Relaxed crystal structures

PbAl2Se2S2 (Cccm), relaxed in HSEsol:
{"group": "Cccm", "cell": {"a": 6.054, "b": 10.438, "c": 10.629}, "sites": [["Pb", "4a", 0, 0, 0.25], ["Al", "8l", 0.0075, 0.263, 0], ["Se", "8k", 0.25, 0.25, 0.3296], ["S", "8l", 0.2286, 0.0869, 0]]}

Pb7PdAl16Se16S16 (P2), relaxed in HSEsol:
{"group": "P2", "cell": {"a": 10.597, "b": 12.161, "c": 10.354, "beta": 89.26}, "sites": [["Pd", "1a", 0, 0.1225, 0], ["Pb", "1a", 0, 0.5143, 0], ["Pb", "1b", 0, 0.2636, 0.5], ["Pb", "1b", 0, 0.7621, 0.5], ["Pb", "1c", 0.5, -0.0269, 0], ["Pb", "1c", 0.5, 0.4963, 0], ["Pb", "1d", 0.5, 0.2381, 0.5], ["Pb", "1d", 0.5, 0.7516, 0.5], ["Al", "2e", 0.7734, 0.0031, 0.2564], ["Al", "2e", 0.7638, 0.249, 0.2369], ["Al", "2e", 0.7478, 0.5056, 0.2674], ["Al", "2e", 0.7588, 0.748, 0.2395], ["S", "2e", 0.7892, 0.1205, 0.0797], ["S", "2e", 0.7554, 0.1339, 0.4087], ["S", "2e", 0.7527, 0.6146, 0.0894], ["S", "2e", 0.7468, 0.6377, 0.4174], ["Se", "2e", 0.9259, 0.3829, 0.257], ["Se", "2e", 0.5852, 0.3697, 0.2493], ["Se", "2e", 0.9337, 0.8697, 0.2461], ["Se", "2e", 0.5928, 0.8819, 0.2517], ["Al", "2e", 0.2487, 0.9921, 0.2438], ["Al", "2e", 0.2549, 0.2534, 0.2277], ["Al", "2e", 0.2516, 0.4953, 0.2632], ["Al", "2e", 0.2566, 0.7518, 0.2348], ["S", "2e", 0.262, 0.8756, 0.0761], ["S", "2e", 0.2486, 0.8689, 0.4058], ["S", "2e", 0.2546, 0.3885, 0.0825], ["S", "2e", 0.2495, 0.3588, 0.4098], ["Se", "2e", 0.0792, 0.126, 0.2242], ["Se", "2e", 0.4197, 0.1223, 0.2453], ["Se", "2e", 0.0842, 0.625, 0.25], ["Se", "2e", 0.4252, 0.622, 0.2538]]}

Pb7Al16CrSe16S16 (P2), relaxed in HSEsol:
{"group": "P2", "cell": {"a": 10.6, "b": 12.143, "c": 10.367, "beta": 89.22}, "sites": [["Cr", "1a", 0, 0.1166, 0], ["Pb", "1a", 0, 0.5153, 0], ["Pb", "1b", 0, 0.2591, 0.5], ["Pb", "1b", 0, 0.7615, 0.5], ["Pb", "1c", 0.5, -0.0237, 0], ["Pb", "1c", 0.5, 0.4955, 0], ["Pb", "1d", 0.5, 0.2399, 0.5], ["Pb", "1d", 0.5, 0.7505, 0.5], ["Al", "2e", 0.7685, 0.0024, 0.2582], ["Al", "2e", 0.7598, 0.2478, 0.2377], ["Al", "2e", 0.749, 0.5047, 0.2658], ["Al", "2e", 0.7586, 0.7472, 0.2393], ["S", "2e", 0.7791, 0.1188, 0.0817], ["S", "2e", 0.7548, 0.1335, 0.4106], ["S", "2e", 0.7524, 0.6147, 0.0883], ["S", "2e", 0.748, 0.6362, 0.4165], ["Se", "2e", 0.9251, 0.3798, 0.2539], ["Se", "2e", 0.5838, 0.3709, 0.25], ["Se", "2e", 0.932, 0.8711, 0.2462], ["Se", "2e", 0.5904, 0.8794, 0.2512], ["Al", "2e", 0.2507, 0.9926, 0.2493], ["Al", "2e", 0.2555, 0.2535, 0.2328], ["Al", "2e", 0.2514, 0.4953, 0.2632], ["Al", "2e", 0.256, 0.7521, 0.2353], ["S", "2e", 0.2607, 0.878, 0.0789], ["S", "2e", 0.2497, 0.8673, 0.4085], ["S", "2e", 0.2537, 0.3863, 0.0842], ["S", "2e", 0.2502, 0.3613, 0.4124], ["Se", "2e", 0.0811, 0.1255, 0.2347], ["Se", "2e", 0.4216, 0.1227, 0.2465], ["Se", "2e", 0.0834, 0.625, 0.2505], ["Se", "2e", 0.4247, 0.6223, 0.2526]]}

AgPb7Al16Se16S16 (P2), relaxed in HSEsol:
{"group": "P2", "cell": {"a": 10.595, "b": 12.145, "c": 10.404, "beta": 89.28}, "sites": [["Ag", "1a", 0, 0.1179, 0], ["Pb", "1a", 0, 0.5145, 0], ["Pb", "1b", 0, 0.2605, 0.5], ["Pb", "1b", 0, 0.7618, 0.5], ["Pb", "1c", 0.5, -0.024, 0], ["Pb", "1c", 0.5, 0.4953, 0], ["Pb", "1d", 0.5, 0.2404, 0.5], ["Pb", "1d", 0.5, 0.7493, 0.5], ["Al", "2e", 0.7671, 0.0022, 0.2593], ["Al", "2e", 0.7583, 0.2475, 0.2386], ["Al", "2e", 0.7492, 0.5045, 0.2661], ["Al", "2e", 0.7584, 0.747, 0.2399], ["S", "2e", 0.7737, 0.1181, 0.0834], ["S", "2e", 0.7541, 0.1336, 0.4111], ["S", "2e", 0.7527, 0.6144, 0.0892], ["S", "2e", 0.7483, 0.6359, 0.4163], ["Se", "2e", 0.9246, 0.3791, 0.2535], ["Se", "2e", 0.5831, 0.3715, 0.2504], ["Se", "2e", 0.9312, 0.8714, 0.2472], ["Se", "2e", 0.5895, 0.8786, 0.2514], ["Al", "2e", 0.2519, 0.9924, 0.2501], ["Al", "2e", 0.2563, 0.2538, 0.2336], ["Al", "2e", 0.2516, 0.4956, 0.263], ["Al", "2e", 0.2561, 0.7521, 0.2352], ["S", "2e", 0.2608, 0.8784, 0.08], ["S", "2e", 0.2503, 0.8667, 0.4083], ["S", "2e", 0.2541, 0.3863, 0.0851], ["S", "2e", 0.2505, 0.3618, 0.4122], ["Se", "2e", 0.082, 0.1257, 0.2387], ["Se", "2e", 0.4225, 0.1229, 0.2469], ["Se", "2e", 0.0834, 0.625, 0.25], ["Se", "2e", 0.425, 0.6223, 0.2523]]}

Pb7NiAl16Se16S16 (P2), relaxed in HSEsol:
{"group": "P2", "cell": {"a": 10.572, "b": 12.156, "c": 10.32, "beta": 89.21}, "sites": [["Ni", "1a", 0, 0.1231, 0], ["Pb", "1a", 0, 0.5147, 0], ["Pb", "1b", 0, 0.2613, 0.5], ["Pb", "1b", 0, 0.7618, 0.5], ["Pb", "1c", 0.5, -0.0267, 0], ["Pb", "1c", 0.5, 0.4972, 0], ["Pb", "1d", 0.5, 0.2369, 0.5], ["Pb", "1d", 0.5, 0.7546, 0.5], ["Al", "2e", 0.7766, 0.0036, 0.2539], ["Al", "2e", 0.7662, 0.249, 0.2349], ["Al", "2e", 0.7477, 0.5057, 0.2673], ["Al", "2e", 0.7594, 0.7482, 0.2393], ["S", "2e", 0.7972, 0.1212, 0.0766], ["S", "2e", 0.756, 0.1337, 0.4071], ["S", "2e", 0.7522, 0.6152, 0.0888], ["S", "2e", 0.7465, 0.6378, 0.4179], ["Se", "2e", 0.9271, 0.3837, 0.2578], ["Se", "2e", 0.5859, 0.3687, 0.2485], ["Se", "2e", 0.9357, 0.8691, 0.2449], ["Se", "2e", 0.5942, 0.8832, 0.2516], ["Al", "2e", 0.2463, 0.9925, 0.2411], ["Al", "2e", 0.2532, 0.2531, 0.226], ["Al", "2e", 0.2515, 0.4951, 0.2631], ["Al", "2e", 0.2563, 0.752, 0.235], ["S", "2e", 0.2618, 0.8745, 0.0744], ["S", "2e", 0.2479, 0.8706, 0.4053], ["S", "2e", 0.254, 0.3887, 0.0812], ["S", "2e", 0.2491, 0.3581, 0.4094], ["Se", "2e", 0.0764, 0.1263, 0.2172], ["Se", "2e", 0.4183, 0.1222, 0.2444], ["Se", "2e", 0.0838, 0.6249, 0.2507], ["Se", "2e", 0.4255, 0.6223, 0.2545]]}

Pb7PdAl16Se16S16 (C2), relaxed in HSEsol:
{"group": "C2", "cell": {"a": 20.732, "b": 12.16, "c": 10.622, "beta": 89.21}, "sites": [["Pd", "2a", 0, 0.1204, 0], ["Pb", "2a", 0, 0.508, 0], ["Pb", "4c", 0.2574, 0.2617, -0.0078], ["Pb", "2b", 0, -0.0278, 0.5], ["Pb", "2b", 0, 0.4988, 0.5], ["Pb", "4c", 0.2444, 0.2439, 0.4888], ["Al", "4c", 0.1288, 0.004, 0.7714], ["Al", "4c", 0.1174, 0.2491, 0.765], ["Al", "4c", 0.1319, 0.5045, 0.7494], ["Al", "4c", 0.1197, 0.7475, 0.7567], ["S", "4c", 0.0397, 0.119, 0.7896], ["S", "4c", 0.2036, 0.1359, 0.7505], ["S", "4c", 0.0441, 0.6158, 0.7517], ["S", "4c", 0.208, 0.6353, 0.7515], ["Se", "4c", 0.1273, 0.3829, 0.9264], ["Se", "4c", 0.1221, 0.3697, 0.5861], ["Se", "4c", 0.1221, 0.8695, 0.932], ["Se", "4c", 0.1271, 0.8819, 0.592], ["Al", "4c", 0.1222, 0.9925, 0.2458], ["Al", "4c", 0.114, 0.2541, 0.2494], ["Al", "4c", 0.1318, 0.4956, 0.2546], ["Al", "4c", 0.118, 0.7518, 0.2615], ["S", "4c", 0.0387, 0.8753, 0.2635], ["S", "4c", 0.2033, 0.8689, 0.2477], ["S", "4c", 0.0414, 0.3895, 0.2524], ["S", "4c", 0.2047, 0.3597, 0.2496], ["Se", "4c", 0.1122, 0.125, 0.0765], ["Se", "4c", 0.1218, 0.1236, 0.4162], ["Se", "4c", 0.1251, 0.6261, 0.0876], ["Se", "4c", 0.1279, 0.6214, 0.4278]]}

Pb7PtAl16Se16S16 (C2), relaxed in HSEsol:
{"group": "C2", "cell": {"a": 20.736, "b": 12.162, "c": 10.623, "beta": 89.22}, "sites": [["Pt", "2a", 0, 0.1212, 0], ["Pb", "2a", 0, 0.5057, 0], ["Pb", "4c", 0.258, 0.2617, -0.0084], ["Pb", "2b", 0, -0.0283, 0.5], ["Pb", "2b", 0, 0.4992, 0.5], ["Pb", "4c", 0.2442, 0.244, 0.4885], ["Al", "4c", 0.1289, 0.0039, 0.772], ["Al", "4c", 0.1176, 0.2494, 0.7657], ["Al", "4c", 0.132, 0.5046, 0.7494], ["Al", "4c", 0.1197, 0.7474, 0.7568], ["S", "4c", 0.0396, 0.1193, 0.7917], ["S", "4c", 0.2036, 0.1358, 0.7502], ["S", "4c", 0.0442, 0.6157, 0.7519], ["S", "4c", 0.2081, 0.6355, 0.7515], ["Se", "4c", 0.1279, 0.3833, 0.9267], ["Se", "4c", 0.1221, 0.3696, 0.5864], ["Se", "4c", 0.122, 0.8693, 0.9323], ["Se", "4c", 0.1271, 0.882, 0.5924], ["Al", "4c", 0.1218, 0.9922, 0.246], ["Al", "4c", 0.1138, 0.2542, 0.2497], ["Al", "4c", 0.1318, 0.4956, 0.2548], ["Al", "4c", 0.1178, 0.7516, 0.2619], ["S", "4c", 0.0385, 0.8749, 0.2639], ["S", "4c", 0.2031, 0.8689, 0.2478], ["S", "4c", 0.0414, 0.3897, 0.2527], ["S", "4c", 0.2046, 0.3597, 0.2496], ["Se", "4c", 0.1114, 0.1249, 0.0765], ["Se", "4c", 0.1218, 0.1236, 0.4161], ["Se", "4c", 0.1248, 0.6261, 0.0878], ["Se", "4c", 0.128, 0.6213, 0.4281]]}

Pb7HgAl16Se16S16 (P2), relaxed in HSEsol:
{"group": "P2", "cell": {"a": 10.684, "b": 12.132, "c": 10.405, "beta": 90.82}, "sites": [["Hg", "1a", 0, 0.1154, 0], ["Pb", "1a", 0, 0.5126, 0], ["Pb", "1b", 0, 0.2667, 0.5], ["Pb", "1b", 0, 0.7631, 0.5], ["Pb", "1c", 0.5, -0.0143, 0], ["Pb", "1c", 0.5, 0.4999, 0], ["Pb", "1d", 0.5, 0.2399, 0.5], ["Pb", "1d", 0.5, 0.7479, 0.5], ["Al", "2e", 0.7533, 0.0022, 0.2657], ["Al", "2e", 0.7446, 0.2459, 0.2439], ["Al", "2e", 0.7469, 0.5042, 0.2682], ["Al", "2e", 0.7526, 0.747, 0.2424], ["S", "2e", 0.7428, 0.1163, 0.0919], ["S", "2e", 0.7514, 0.1337, 0.4186], ["S", "2e", 0.7492, 0.6137, 0.0913], ["S", "2e", 0.7489, 0.6354, 0.4185], ["Se", "2e", 0.9163, 0.3746, 0.2531], ["Se", "2e", 0.5772, 0.3753, 0.2554], ["Se", "2e", 0.921, 0.8748, 0.2522], ["Se", "2e", 0.5817, 0.8746, 0.2541], ["Al", "2e", 0.2509, 0.9904, 0.2462], ["Al", "2e", 0.2531, 0.2544, 0.2305], ["Al", "2e", 0.2481, 0.4959, 0.26], ["Al", "2e", 0.2527, 0.7521, 0.2305], ["S", "2e", 0.2576, 0.8788, 0.0758], ["S", "2e", 0.2477, 0.8656, 0.4047], ["S", "2e", 0.2501, 0.3864, 0.0821], ["S", "2e", 0.2458, 0.3616, 0.409], ["Se", "2e", 0.0792, 0.1241, 0.2325], ["Se", "2e", 0.4171, 0.1229, 0.248], ["Se", "2e", 0.0807, 0.6256, 0.2462], ["Se", "2e", 0.4201, 0.6218, 0.2508]]}

Pb7Al16CrSe16S16 (P2), relaxed in HSEsol:
{"group": "P2", "cell": {"a": 10.386, "b": 10.688, "c": 12.094, "beta": 90.41}, "sites": [["Cr", "1a", 0, 0.0933, 0], ["Pb", "1b", 0, -0.0073, 0.5], ["Pb", "1a", 0, 0.5271, 0], ["Pb", "1b", 0, 0.4966, 0.5], ["Pb", "2e", 0.5098, -0.0199, 0.2479], ["Pb", "2e", 0.4955, 0.4884, 0.2483], ["Al", "2e", 0.2577, 0.7581, 0.0027], ["Al", "2e", 0.2361, 0.7453, 0.2455], ["Al", "2e", 0.2624, 0.7514, 0.5024], ["Al", "2e", 0.2358, 0.7506, 0.7466], ["S", "2e", 0.084, 0.7509, 0.1151], ["S", "2e", 0.4118, 0.7507, 0.1339], ["S", "2e", 0.0861, 0.7475, 0.6129], ["S", "2e", 0.4137, 0.7513, 0.636], ["Se", "2e", 0.2479, 0.9183, 0.3717], ["Se", "2e", 0.2526, 0.5785, 0.3766], ["Se", "2e", 0.2419, 0.924, 0.8712], ["Se", "2e", 0.2517, 0.5839, 0.8765], ["Al", "2e", 0.2604, 0.2569, 0.9936], ["Al", "2e", 0.2265, 0.2487, 0.2496], ["Al", "2e", 0.2626, 0.2486, 0.4921], ["Al", "2e", 0.2417, 0.2459, 0.7504], ["S", "2e", 0.0863, 0.2619, 0.878], ["S", "2e", 0.4149, 0.2468, 0.8667], ["S", "2e", 0.0816, 0.25, 0.3852], ["S", "2e", 0.4078, 0.245, 0.3567], ["Se", "2e", 0.2162, 0.0833, 0.1138], ["Se", "2e", 0.2495, 0.4218, 0.1253], ["Se", "2e", 0.2533, 0.0779, 0.6212], ["Se", "2e", 0.2542, 0.4165, 0.623]]}
